Relaxed point defects in Sc2GeO5 (C2/c)

Each is one defect in a periodic cell, named by the atoms that it adds and removes. Nearby atoms may have rearranged, and its site needn't be the most stable one. Unless it was free, the lattice is the bulk crystal's, which may come from another functional.

O in place of one Sc atom (Ge12O61Sc23, charge +2, atomic moments summing to 2.6 μB), loosely relaxed in r2SCAN:
96
Lattice="0 10.4912 0 -0.6478 0 10.6346 10.918 0 0.0022" pbc="T T T"
O 0.282 7.214 0.285
Ge 7.193 1.167 0.486
O 5.678 2.085 0.469
Sc 9.134 6.804 0.585
Sc 3.59 1.578 0.735
Sc 5.272 6.747 0.709
Sc 10.787 1.438 0.761
O 7.202 7.391 0.768
O 1.711 2.062 0.938
O 8.693 1.882 1.077
O 3.233 7.18 1.087
O 8.986 4.741 1.166
O 5.513 4.765 1.214
O 0.109 9.922 1.178
O 3.46 10.024 1.205
O 7.003 10.055 1.21
Ge 1.577 6.631 1.28
O 1.369 4.966 1.572
O 9.269 8.015 2.301
O 3.781 2.846 2.369
Sc 1.705 3.315 2.608
O 5.312 7.756 2.646
Sc 7.228 8.571 2.585
Ge 10.729 8.934 2.612
O 10.703 2.432 2.694
Sc 8.824 3.29 2.702
Ge 5.286 3.732 2.653
Sc 3.479 8.597 2.709
O 1.264 7.801 2.75
O 6.77 2.804 2.961
O 5.074 4.74 4.105
O 9.038 4.742 4.137
O -0.24 9.921 4.064
O 7.163 10.02 4.105
O 3.469 10.054 4.094
O 1.61 4.728 4.239
O 7.345 7.094 4.165
O 1.847 1.928 4.294
O 3.336 7.383 4.477
Sc -0.174 1.431 4.558
O 8.831 2.138 4.572
Sc 5.305 6.713 4.551
Sc 6.871 1.56 4.659
Sc 1.412 6.731 4.73
Ge 3.323 1.16 4.84
O 4.831 2.052 4.83
Ge 8.802 6.36 4.815
O 10.313 7.269 4.755
O 5.429 8.465 5.767
Ge 6.935 9.367 5.765
Ge 1.476 4.098 5.892
O 0.01 3.108 6.036
Sc 8.834 3.711 6.011
Sc 3.41 8.937 5.955
Sc 10.409 8.97 6.036
Sc 4.982 3.807 6.059
O 1.446 8.34 6.131
O 6.905 3.125 6.153
O 8.388 8.571 6.347
O 3.16 0.48 6.509
O 6.756 0.459 6.531
O 10.491 0.455 6.493
O 2.963 3.392 6.479
O 8.607 5.743 6.493
O 5.218 5.78 6.515
O 1.24 5.698 6.623
O 3.491 7.684 7.64
O 8.923 2.488 7.824
Ge 10.36 1.456 7.938
Sc 6.837 1.916 7.947
Sc 1.456 7.255 7.906
O 10.429 7.994 7.94
Sc 3.079 1.896 7.968
O 0.966 2.404 8.017
O 4.943 2.758 8.03
Ge 4.998 6.803 7.951
Sc 8.471 7.205 7.989
O 6.451 7.769 8.237
O 2.101 5.389 9.325
O 10.277 0.52 9.42
O 8.587 5.714 9.37
O 4.859 5.793 9.41
O 6.769 0.511 9.453
O 3.124 0.558 9.463
O 6.979 3.37 9.538
O 1.565 8.65 9.481
O 2.921 3.293 9.792
O 1.788 4.231 9.81
O 8.488 8.39 9.801
Sc -0.484 9.002 9.83
O 9.913 3.133 9.934
Sc 5.037 3.843 9.906
Sc 6.53 8.976 9.958
Ge 8.431 4.14 10.126
O 4.484 8.492 10.099
Ge 2.995 9.414 10.159

O in place of one Sc atom (Ge12O61Sc23, charge -2, atomic moments summing to 0.9 μB), loosely relaxed in r2SCAN:
96
Lattice="0 10.4912 0 -0.6478 0 10.6346 10.918 0 0.0022" pbc="T T T"
Ge 7.264 1.124 0.476
O 0.224 7.313 0.474
Sc 3.651 1.64 0.64
O 5.776 2.033 0.554
Sc 9.128 6.761 0.628
Sc 10.832 1.533 0.692
Sc 5.259 6.688 0.698
Ge 1.628 6.345 0.829
O 7.191 7.36 0.776
O 8.724 1.815 1.147
O 1.778 1.937 1.084
O 3.209 7.056 1.117
O 8.907 4.74 1.163
O 5.555 4.755 1.225
O 0.03 9.954 1.179
O 3.487 9.96 1.222
O 7.049 10.002 1.192
O 1.242 4.937 1.69
O 9.241 8.013 2.339
O 3.806 2.87 2.364
O 5.274 7.715 2.638
Sc 7.204 8.532 2.582
Ge 10.743 8.927 2.609
O 10.713 2.475 2.704
Sc 1.739 3.272 2.651
Sc 8.832 3.287 2.683
Ge 5.31 3.727 2.654
Sc 3.359 8.542 2.71
O 1.293 7.939 2.89
O 6.78 2.797 2.978
O 5.118 4.739 4.106
O 8.92 4.777 4.084
O 10.568 9.929 4.07
O 3.489 10.013 4.121
O 7.113 9.99 4.093
O 7.322 7.135 4.215
O 1.849 1.855 4.304
O 1.742 4.707 4.286
O 8.79 2.092 4.514
O 3.347 7.344 4.514
Sc -0.197 1.443 4.557
Sc 6.854 1.543 4.648
Sc 5.284 6.705 4.554
Sc 1.407 6.695 4.66
O 4.816 2.025 4.806
Ge 8.778 6.366 4.837
O 10.297 7.246 4.8
Ge 3.318 1.115 4.904
O -0.097 3.218 5.728
O 5.425 8.445 5.791
Ge 6.932 9.347 5.765
Ge 1.434 4.045 5.937
Sc 8.829 3.677 5.956
Sc 3.393 8.934 5.976
Sc 10.434 9.015 6.045
O 6.887 3.102 6.095
Sc 4.968 3.76 6.069
O 1.444 8.331 6.117
O 2.975 3.384 6.45
O 8.394 8.581 6.366
O 6.739 0.44 6.518
O -0.345 0.484 6.512
O 8.581 5.727 6.505
O 5.231 5.754 6.514
O 3.183 0.452 6.562
O 1.184 5.673 6.61
O 8.927 2.426 7.624
O 3.509 7.67 7.641
Sc 6.899 1.937 7.926
Sc 1.454 7.201 7.897
Ge -0.457 1.582 7.962
O 1.03 2.475 7.989
O 5.003 2.768 7.964
Ge 5.009 6.772 7.952
Sc 8.507 7.18 8.016
O 10.424 8.003 7.959
Sc 2.98 2.021 8.113
O 6.464 7.747 8.23
O 2.39 5.593 9.306
O 3.175 0.468 9.439
O 6.791 0.473 9.436
O 10.283 0.506 9.374
O 8.629 5.694 9.399
O 4.909 5.754 9.398
O 7.032 3.313 9.55
O 1.552 8.611 9.519
O 1.089 5.829 9.623
O 8.477 8.368 9.813
O 3.125 3.09 9.854
Sc 4.984 3.739 9.896
Sc -0.496 9.04 9.867
Sc 6.528 8.941 9.961
O 9.952 3.114 10.073
Ge 8.522 4.067 10.133
O 4.479 8.425 10.098
Ge 2.997 9.377 10.177

O in place of one Sc atom (Ge12O61Sc23, charge -4, atomic moments summing to 0.9 μB), loosely relaxed in r2SCAN:
96
Lattice="0 10.4912 0 -0.6478 0 10.6346 10.918 0 0.0022" pbc="T T T"
Ge 7.238 1.114 0.425
Ge 1.804 6.379 0.444
O 0.314 7.299 0.395
O 5.751 2.039 0.459
Sc 9.214 6.803 0.597
Sc 10.757 1.473 0.73
Sc 3.698 1.576 0.652
Sc 5.312 6.731 0.704
O 7.243 7.369 0.737
O 1.781 2.116 0.76
O 8.685 1.878 1.024
O 3.273 7.171 1.02
O 1.659 4.819 1.249
O 5.534 4.759 1.181
O 8.861 4.79 1.194
O 0.085 9.95 1.166
O 3.469 10.005 1.185
O 7.075 10.01 1.177
O 3.801 2.85 2.279
O 9.302 8.004 2.283
O 10.717 2.68 2.376
Ge 5.29 3.715 2.611
O 5.323 7.711 2.608
Sc 7.278 8.522 2.574
Ge -0.137 8.968 2.634
Sc 1.649 3.246 2.705
Sc 3.366 8.533 2.693
Sc 8.871 3.216 2.753
O 6.738 2.763 2.903
O 1.337 7.974 2.917
O 1.92 1.766 4.017
O 5.062 4.727 4.058
O 9.013 4.708 4.122
O 7.373 7.069 4.123
O 10.448 9.851 4.087
O 3.608 9.983 4.092
O 7.089 9.965 4.066
O 1.348 4.613 4.265
O 3.405 7.318 4.439
O 8.726 2.115 4.468
Sc 5.33 6.688 4.534
Sc 6.876 1.561 4.627
Sc 1.445 6.679 4.663
Ge 3.288 1.113 4.806
O 4.803 2.031 4.798
Ge 8.776 6.278 4.869
O 10.324 7.098 4.892
Ge 6.941 9.347 5.742
O 5.463 8.392 5.785
Sc 8.986 3.518 5.939
Sc 3.402 8.915 5.921
Sc 10.464 9.035 5.908
O 0.062 2.576 6.049
Sc 4.909 3.727 6.037
Ge 1.263 4.07 6.011
O 1.484 8.311 6.033
O 6.867 3.107 6.115
O 2.84 3.253 6.383
O 8.401 8.605 6.364
O 3.18 0.443 6.487
O 6.68 0.425 6.501
O 1.877 5.749 6.489
O 5.154 5.732 6.494
O 8.285 5.72 6.479
O -0.306 4.504 6.84
O -0.06 0.046 7.019
O 8.896 2.247 7.637
O 3.54 7.774 7.674
Ge -0.41 1.511 7.867
Sc 6.897 1.931 7.87
Ge 4.977 6.773 7.918
Sc 1.474 7.149 7.862
Sc 8.528 7.124 7.948
O -0.471 7.82 7.949
Sc 3.023 1.912 7.995
O 4.942 2.771 7.957
O 6.46 7.681 8.253
O 1.057 2.364 8.434
O 3.27 0.468 9.422
O 6.743 0.467 9.389
O 1.407 5.726 9.424
O 8.601 5.705 9.403
O 4.757 5.76 9.37
O 10.162 0.6 9.464
O 7.006 3.362 9.495
O 1.571 8.656 9.462
Sc -0.482 9.097 9.715
O 3.058 3.144 9.834
O 8.508 8.394 9.769
Sc 4.968 3.772 9.851
Sc 6.565 8.931 9.921
Sc 1.077 3.695 9.998
O 9.965 3.268 10.101
O 4.526 8.469 10.129
Ge 3.017 9.37 10.148
Ge 8.444 4.117 10.186

O in place of one Ge atom (Ge11O61Sc24, charge +2), loosely relaxed in r2SCAN:
96
Lattice="0 10.4912 0 -0.6478 0 10.6346 10.918 0 0.0022" pbc="T T T"
Ge 7.257 1.136 0.448
O 5.764 2.055 0.535
Ge 1.783 6.343 0.495
O 0.285 7.249 0.495
Sc 9.156 6.775 0.648
Sc 3.736 1.505 0.698
Sc 5.301 6.716 0.734
Sc 10.736 1.444 0.752
O 1.763 2.09 0.823
O 7.214 7.371 0.784
O 3.241 7.168 1.032
O 8.708 1.884 1.097
O 5.497 4.727 1.2
O 8.889 4.733 1.179
O 0.058 9.961 1.208
O 3.436 9.968 1.23
O 7.044 10.033 1.173
O 1.652 4.773 1.302
O 9.248 8.048 2.328
O 3.836 2.754 2.382
Sc 1.785 3.211 2.621
Ge 5.319 3.693 2.625
O 5.281 7.735 2.639
Sc 7.214 8.575 2.576
O -0.146 2.438 2.671
Sc 8.858 3.318 2.706
Sc 3.354 8.529 2.71
Ge 10.733 8.952 2.652
O 1.302 8.021 2.942
O 6.815 2.824 3.006
O 5.079 4.775 4.024
O 8.984 4.82 4.095
O 3.523 9.993 4.119
O 7.144 10.027 4.104
O 10.567 9.986 4.095
O 1.443 4.738 4.163
O 7.327 7.195 4.225
O 1.929 1.894 4.275
Sc -0.102 1.432 4.547
Sc 5.303 6.767 4.54
O 3.335 7.331 4.517
Sc 6.938 1.543 4.649
O 8.905 2.176 4.582
Sc 1.359 6.831 4.61
Ge 3.386 1.095 4.847
Ge 8.783 6.424 4.82
O 10.263 7.36 4.768
O 4.859 2.049 4.851
O 1.225 4.264 5.686
O 0.117 3.418 5.752
O 5.413 8.493 5.803
Ge 6.935 9.366 5.766
Sc 5.124 3.877 5.888
Sc 8.858 3.786 5.97
Sc 3.38 8.889 5.984
O 6.954 3.147 6.132
O 1.418 8.247 6.14
Sc 10.42 9.016 6.086
O 0.912 5.501 6.317
O 8.392 8.645 6.433
O -0.217 0.532 6.521
O 3.121 0.463 6.515
O 6.775 0.482 6.514
O 5.305 5.799 6.48
O 8.591 5.778 6.487
O 3.626 3.468 7.208
O 8.992 2.46 7.615
O 3.46 7.574 7.624
Sc 7.011 1.919 7.891
O 4.823 2.833 7.92
Ge 10.421 1.485 7.997
Ge 4.992 6.741 7.96
Sc 1.432 7.165 7.995
Sc 8.478 7.184 8.026
O -0.484 7.97 7.977
Sc 2.903 1.745 8.107
O 0.983 2.404 8.298
O 6.444 7.702 8.27
O 6.786 0.515 9.402
O 10.16 0.477 9.418
O 4.768 5.734 9.403
O 8.628 5.686 9.403
O 3.238 0.386 9.491
O 6.967 3.343 9.48
O 1.328 5.688 9.454
O 1.546 8.602 9.484
O 8.487 8.356 9.833
O 3.023 3.045 9.888
Sc 4.92 3.791 9.948
Sc -0.51 8.987 9.903
Sc 1.084 3.656 10.006
Sc 6.534 8.943 9.953
O 9.949 3.186 10.128
Ge 8.436 4.093 10.145
O 4.505 8.407 10.099
Ge 2.997 9.281 10.225

O in place of one Ge atom (Ge11O61Sc24, charge -2), loosely relaxed in r2SCAN:
96
Lattice="0 10.4912 0 -0.6478 0 10.6346 10.918 0 0.0022" pbc="T T T"
Ge 7.255 1.069 0.447
O 5.76 2.003 0.468
Ge 1.779 6.38 0.492
Sc 3.713 1.563 0.646
O 0.279 7.256 0.572
Sc 10.709 1.397 0.664
Sc 9.185 6.761 0.749
O 7.191 7.357 0.747
O 1.768 2.112 0.77
Sc 5.278 6.715 0.754
O 10.57 10.043 0.945
O 8.674 1.93 1.01
O 8.915 4.707 1.144
O 5.533 4.724 1.207
O 1.584 4.765 1.202
O 3.223 7.104 1.2
O 3.488 10.023 1.202
O 7.099 9.976 1.207
O 3.805 2.826 2.324
O 10.747 2.49 2.632
Sc 1.735 3.3 2.578
Sc 7.259 8.452 2.632
Sc 8.815 3.274 2.656
Ge 5.297 3.722 2.659
O 8.92 7.237 2.719
O 5.322 7.694 2.685
Sc 3.414 8.611 2.74
O 6.763 2.774 2.944
O 0.355 9.262 3.021
O 1.399 8.275 3.23
O 8.896 4.787 4.01
O 1.665 4.793 4.102
O 5.105 4.76 4.09
O 7.155 9.997 4.091
O 3.614 10.066 4.127
O 1.894 1.901 4.191
O 0.025 9.921 4.277
Sc -0.15 1.486 4.519
O 8.821 2.107 4.472
Ge 8.823 6.507 4.486
O 3.368 7.399 4.55
Sc 6.882 1.526 4.643
Sc 5.272 6.738 4.639
O 7.233 7.362 4.558
Sc 1.388 6.832 4.742
O 4.837 2.073 4.781
Ge 3.342 1.162 4.853
O 10.342 7.288 4.964
O -0.041 3.243 5.75
Ge 6.954 9.303 5.746
Ge 1.478 4.124 5.762
Sc 8.829 3.814 5.907
O 5.388 8.502 5.898
Sc 4.981 3.771 6.05
Sc 3.394 8.969 6.011
O 6.899 3.133 6.08
O 1.479 8.359 6.217
Sc 10.448 8.994 6.161
O 8.602 5.8 6.325
O 2.938 3.336 6.352
O 3.125 0.516 6.514
O 6.698 0.455 6.467
O -0.24 0.553 6.451
O 1.348 5.685 6.575
O 5.121 5.741 6.556
O 8.415 8.783 6.573
O 8.938 2.486 7.58
O 3.484 7.718 7.714
Ge -0.479 1.585 7.878
Sc 6.916 1.91 7.872
O 4.967 2.75 7.947
Sc 8.526 7.117 7.943
Sc 3.035 1.962 8.014
Ge 4.945 6.766 7.999
Sc 1.431 7.182 7.98
O -0.477 7.922 7.984
O 1.008 2.524 8.204
O 6.455 7.625 8.278
O 10.262 0.529 9.267
O 3.166 0.461 9.402
O 6.792 0.46 9.4
O 4.707 5.734 9.43
O 8.672 5.693 9.39
O 7.003 3.379 9.452
O 1.38 5.723 9.472
O 1.527 8.578 9.618
O 3.045 3.121 9.823
O 8.471 8.289 9.821
Sc 4.989 3.754 9.877
Sc 6.575 8.884 9.95
O 9.973 3.203 10.036
Sc 1.07 3.685 9.968
Sc -0.574 9.057 9.985
Ge 8.472 4.101 10.105
O 4.485 8.443 10.148
Ge 2.993 9.365 10.164

O in place of one Ge atom (Ge11O61Sc24, charge -4), loosely relaxed in r2SCAN:
96
Lattice="0 10.4912 0 -0.6478 0 10.6346 10.918 0 0.0022" pbc="T T T"
Ge 7.243 1.126 0.46
O 5.759 2.052 0.519
Ge 1.797 6.361 0.481
O 0.312 7.306 0.471
Sc 9.214 6.823 0.645
Sc 10.786 1.475 0.668
Sc 3.691 1.576 0.656
O 1.765 2.108 0.731
Sc 5.275 6.737 0.775
O 7.235 7.359 0.793
O 8.717 1.88 1.038
O 1.578 4.74 1.122
O 3.247 7.129 1.123
O 5.552 4.761 1.229
O 8.932 4.783 1.208
O 0.058 9.988 1.191
O 3.451 10.019 1.211
O 7.086 10.026 1.222
O 3.8 2.864 2.292
O 9.282 8.075 2.304
O 10.731 2.469 2.617
Ge 5.31 3.694 2.645
Sc 7.243 8.521 2.614
Sc 8.867 3.271 2.703
Sc 1.733 3.355 2.699
O 5.309 7.742 2.661
Ge -0.132 8.971 2.658
Sc 3.33 8.599 2.794
O 6.808 2.792 2.923
O 1.332 8.058 3.002
O 1.551 4.85 3.832
O 1.842 1.679 4.064
O 5.11 4.715 4.082
O 9.002 4.716 4.128
O 7.138 9.964 4.112
O 10.469 9.97 4.088
O 7.356 7.048 4.172
O 3.534 10.066 4.183
O 8.806 2.081 4.462
O 3.396 7.342 4.498
Sc -0.13 1.479 4.636
Sc 6.868 1.532 4.636
O 4.896 1.954 4.633
Sc 5.284 6.685 4.565
O 10.281 7.248 4.733
Sc 1.429 6.497 4.78
Ge 8.812 6.315 4.854
Ge 3.288 1.251 5.002
O 5.463 8.391 5.816
Ge 6.931 9.338 5.781
Sc 8.9 3.609 5.985
Sc 4.878 3.702 6.007
Sc 3.385 8.911 5.95
Sc 10.467 8.936 6.012
O -0.223 2.812 6.146
O 3.097 2.848 6.137
O 6.873 3.066 6.089
O 1.458 8.373 6.134
O 8.381 8.562 6.385
O 6.725 0.431 6.529
O 5.183 5.72 6.54
O 8.579 5.71 6.528
O -0.289 0.348 6.552
O 3.193 0.358 6.597
O 0.687 5.72 6.614
O 2.165 5.684 6.609
O 3.561 7.798 7.737
Ge -0.454 1.646 7.766
O 8.83 2.411 7.777
Sc 6.865 1.948 7.918
Sc 1.484 7.147 7.878
Sc 3.045 1.96 7.957
O 4.984 2.825 8.012
Ge 4.971 6.767 7.956
Sc 8.53 7.184 8.01
O 10.405 8.018 7.983
O 6.468 7.673 8.298
O 1.061 2.356 8.376
O 10.212 0.564 9.315
O 3.286 0.49 9.445
O 6.745 0.47 9.427
O 8.641 5.721 9.424
O 1.394 5.756 9.447
O 4.757 5.781 9.429
O 1.563 8.665 9.516
O 6.997 3.386 9.566
O 3.061 3.156 9.844
O 8.498 8.392 9.835
Sc -0.474 9.097 9.807
Sc 1.102 3.706 9.931
Sc 4.963 3.798 9.891
Sc 6.541 8.925 9.977
O 9.972 3.253 10.121
Ge 8.465 4.126 10.176
O 4.517 8.475 10.202
Ge 3.017 9.395 10.169

O in place of one Ge atom (Ge11O61Sc24, charge -6), loosely relaxed in r2SCAN:
96
Lattice="0 10.4912 0 -0.6478 0 10.6346 10.918 0 0.0022" pbc="T T T"
Ge 7.218 1.111 0.448
O 5.741 2.063 0.477
Sc 3.67 1.578 0.638
O 0.335 7.278 0.585
O 3.343 7.621 0.606
Sc 10.727 1.385 0.703
Sc 5.284 6.847 0.696
Sc 9.258 6.806 0.734
O 7.226 7.414 0.723
O 1.742 2.128 0.76
Ge 1.87 6.399 0.82
O 8.657 1.933 1.015
O -0.007 10.052 1.038
O 1.286 4.677 1.168
O 8.88 4.724 1.156
O 5.476 4.807 1.196
O 7.137 10.019 1.216
O 3.521 10.118 1.224
O 3.751 2.905 2.31
O 2.482 6.467 2.516
O 10.678 2.482 2.645
Sc 1.649 3.305 2.62
Ge 5.244 3.79 2.642
Sc 7.255 8.468 2.637
Sc 8.788 3.276 2.669
O 8.914 7.236 2.703
O 5.365 7.628 2.663
Sc 3.212 8.524 2.693
O 6.699 2.809 2.923
O 1.463 8.641 3.413
O 8.797 4.803 4.005
O 1.834 1.737 4.137
O 5.096 4.778 4.109
O 6.993 10.025 4.082
O 1.527 4.679 4.161
O 3.798 10.012 4.17
Sc 1.448 6.954 4.35
O 10.002 10.066 4.35
O 8.717 2.18 4.489
Ge 8.837 6.523 4.484
Sc 10.635 1.33 4.552
Sc 6.799 1.548 4.64
Sc 5.278 6.773 4.63
O 7.27 7.432 4.573
O 3.44 7.381 4.715
Ge 3.314 1.079 4.814
O 4.759 2.105 4.775
O 10.383 7.182 4.958
Ge 6.958 9.312 5.742
Ge 1.365 4.162 5.847
O -0.135 3.237 5.852
Sc 8.776 3.81 5.901
O 5.427 8.472 6.008
Sc 3.362 8.946 6.025
Sc 10.442 9.056 5.957
O 6.817 3.158 6.094
Sc 4.879 3.783 6.052
O 1.461 8.409 6.226
O 8.566 5.803 6.335
O 2.854 3.344 6.382
O 3.128 0.536 6.522
O 6.684 0.48 6.47
O -0.11 0.566 6.57
O 5.173 5.73 6.569
O 8.414 8.821 6.6
O 1.313 5.668 6.71
O 8.873 2.456 7.563
O 3.496 7.7 7.733
Ge 10.399 1.595 7.938
Sc 6.864 1.946 7.862
Sc 8.583 7.148 7.932
Sc 2.975 1.937 8.045
O 4.916 2.774 7.961
Ge 4.995 6.815 7.969
Sc 1.405 7.219 7.994
O 10.422 7.898 8.007
O 0.967 2.522 8.295
O 6.524 7.624 8.307
O 10.081 0.552 9.318
O 1.507 8.906 9.334
O 6.769 0.516 9.4
O 8.668 5.716 9.414
O 4.774 5.781 9.411
O 3.209 0.498 9.455
O 6.972 3.419 9.458
O 1.454 5.807 9.681
O 3.016 3.191 9.826
Sc 4.939 3.811 9.874
O 8.537 8.341 9.872
Sc 6.635 8.934 9.937
O 9.925 3.196 9.985
Sc 1.033 3.791 9.994
O 4.617 8.625 10.037
Sc -0.473 9.074 10.005
Ge 8.452 4.121 10.122
Ge 2.98 9.318 10.227

O in place of one Ge atom (Ge11O61Sc24, charge +1, atomic moments summing to 0.9 μB), loosely relaxed in r2SCAN:
96
Lattice="0 10.4912 0 -0.6478 0 10.6346 10.918 0 0.0022" pbc="T T T"
Ge 1.794 6.333 0.433
Ge 7.256 1.148 0.458
O 5.761 2.062 0.547
O 0.293 7.242 0.474
Sc 9.168 6.779 0.647
Sc 3.709 1.514 0.714
Sc 5.299 6.72 0.735
Sc 10.76 1.456 0.766
O 1.761 2.079 0.793
O 7.219 7.372 0.787
O 3.238 7.16 1.011
O 8.713 1.895 1.094
O 1.638 4.728 1.137
O 5.507 4.731 1.194
O 8.901 4.737 1.18
O 0.062 9.961 1.212
O 3.43 9.963 1.229
O 7.058 10.039 1.179
O 9.257 8.056 2.325
O 3.834 2.771 2.38
Ge 5.325 3.687 2.615
O 5.278 7.74 2.631
Sc 7.219 8.573 2.577
O -0.149 2.469 2.681
Sc 1.79 3.347 2.671
Sc 8.87 3.323 2.715
Sc 3.326 8.515 2.715
Ge 10.75 8.949 2.661
O 6.819 2.809 2.997
O 1.303 8.01 2.956
O 1.706 4.894 3.865
O 5.128 4.778 4.015
O 8.961 4.814 4.111
O 3.501 10.006 4.103
O 7.143 10.031 4.106
O 10.567 10.004 4.089
O 7.325 7.187 4.206
O 1.917 1.932 4.312
Sc 5.296 6.772 4.534
O 3.35 7.347 4.521
Sc -0.093 1.462 4.561
O 8.904 2.184 4.596
Sc 1.38 6.663 4.57
Sc 6.938 1.55 4.652
Ge 3.367 1.104 4.846
O 4.853 2.045 4.845
Ge 8.778 6.425 4.825
O 10.275 7.325 4.762
O 5.415 8.492 5.805
Ge 6.935 9.363 5.767
O 0.066 3.43 5.904
Sc 5.115 3.883 5.864
Sc 8.842 3.791 5.99
Sc 3.353 8.881 5.961
O 6.934 3.149 6.135
O 1.184 4.215 6.09
O 1.419 8.245 6.142
Sc 10.445 8.995 6.052
O 0.825 5.516 6.431
O 8.395 8.625 6.406
O -0.255 0.516 6.514
O 3.127 0.462 6.515
O 6.779 0.478 6.515
O 5.296 5.799 6.481
O 8.556 5.783 6.492
O 3.672 3.444 7.235
O 8.962 2.443 7.628
O 3.461 7.585 7.625
Sc 6.983 1.925 7.896
O 4.834 2.78 7.934
Ge 10.398 1.469 7.991
Ge 4.991 6.752 7.955
Sc 1.418 7.167 7.953
Sc 8.48 7.194 8.026
O 10.42 7.981 7.976
Sc 2.907 1.725 8.116
O 0.983 2.352 8.286
O 6.444 7.715 8.268
O 6.768 0.521 9.409
O 10.137 0.47 9.422
O 1.347 5.689 9.387
O 4.781 5.736 9.397
O 8.618 5.687 9.403
O 3.27 0.381 9.503
O 6.962 3.347 9.488
O 1.545 8.608 9.484
O 8.484 8.36 9.835
O 3.03 3.04 9.879
Sc 4.912 3.79 9.946
Sc -0.506 8.991 9.901
Sc 1.083 3.64 9.974
Sc 6.534 8.947 9.96
O 9.938 3.174 10.099
Ge 8.436 4.09 10.146
O 4.51 8.407 10.104
Ge 2.996 9.275 10.227

O in place of one Ge atom (Ge11O61Sc24, charge -1, atomic moments summing to 0.9 μB), loosely relaxed in r2SCAN:
96
Lattice="0 10.4912 0 -0.6478 0 10.6346 10.918 0 0.0022" pbc="T T T"
Ge 7.26 1.065 0.45
O 5.769 2.002 0.472
Ge 1.78 6.38 0.487
Sc 3.724 1.57 0.643
O 0.276 7.254 0.58
Sc 10.753 1.447 0.699
Sc 5.273 6.705 0.74
O 7.185 7.344 0.749
O 1.778 2.141 0.77
Sc 9.172 6.745 0.759
O 8.704 1.869 1.043
O 8.913 4.691 1.143
O 0.08 10.055 1.056
O 5.53 4.722 1.203
O 1.585 4.768 1.192
O 3.213 7.113 1.205
O 3.508 10.029 1.195
O 7.122 9.966 1.209
O 3.809 2.825 2.328
O 10.756 2.492 2.635
Sc 1.756 3.32 2.579
Sc 7.244 8.448 2.634
Sc 8.805 3.277 2.659
Ge 5.301 3.726 2.659
O 8.92 7.248 2.724
O 5.305 7.713 2.677
Sc 3.438 8.625 2.715
O 6.766 2.776 2.945
O 0.121 9.087 3.022
O 1.296 8.34 3.163
O 8.895 4.788 4.02
O 1.666 4.809 4.097
O 5.1 4.766 4.088
O -0.046 9.916 4.143
O 7.161 9.995 4.091
O 3.59 10.077 4.11
O 1.888 1.919 4.202
Sc -0.156 1.534 4.538
O 8.828 2.116 4.481
Ge 8.808 6.506 4.498
O 3.323 7.427 4.5
Sc 6.881 1.527 4.647
Sc 5.244 6.741 4.631
O 7.213 7.353 4.557
Sc 1.374 6.832 4.747
Ge 3.344 1.175 4.845
O 4.84 2.081 4.782
O 10.33 7.306 4.96
Ge 6.943 9.298 5.742
O -0.038 3.257 5.75
Ge 1.486 4.13 5.753
Sc 8.825 3.818 5.922
O 5.371 8.504 5.884
Sc 3.385 8.985 5.999
O 6.904 3.134 6.087
Sc 4.987 3.777 6.056
O 1.462 8.375 6.197
Sc 10.427 8.983 6.189
O 8.606 5.816 6.333
O -0.241 0.535 6.444
O 2.936 3.351 6.367
O 6.691 0.449 6.464
O 3.123 0.52 6.503
O 5.114 5.754 6.545
O 1.344 5.703 6.553
O 8.403 8.775 6.576
O 8.943 2.461 7.582
O 3.483 7.724 7.697
Ge 10.423 1.542 7.907
Sc 6.911 1.896 7.874
O 4.972 2.75 7.947
Sc 3.038 1.958 8.01
Ge 4.946 6.772 7.994
Sc 8.516 7.118 7.953
Sc 1.452 7.185 7.972
O -0.473 7.945 7.999
O 0.995 2.47 8.226
O 6.463 7.623 8.282
O 10.205 0.493 9.311
O 3.167 0.463 9.398
O 6.791 0.452 9.405
O 4.704 5.735 9.42
O 8.68 5.695 9.396
O 7.013 3.359 9.464
O 1.374 5.733 9.461
O 1.545 8.571 9.608
O 3.048 3.124 9.816
Sc 4.995 3.753 9.872
O 8.496 8.318 9.876
O 9.978 3.192 10.047
Sc 1.079 3.692 9.955
Sc 6.575 8.883 9.957
Sc -0.523 9.018 9.982
Ge 8.477 4.097 10.101
O 4.49 8.438 10.137
Ge 3.006 9.37 10.158
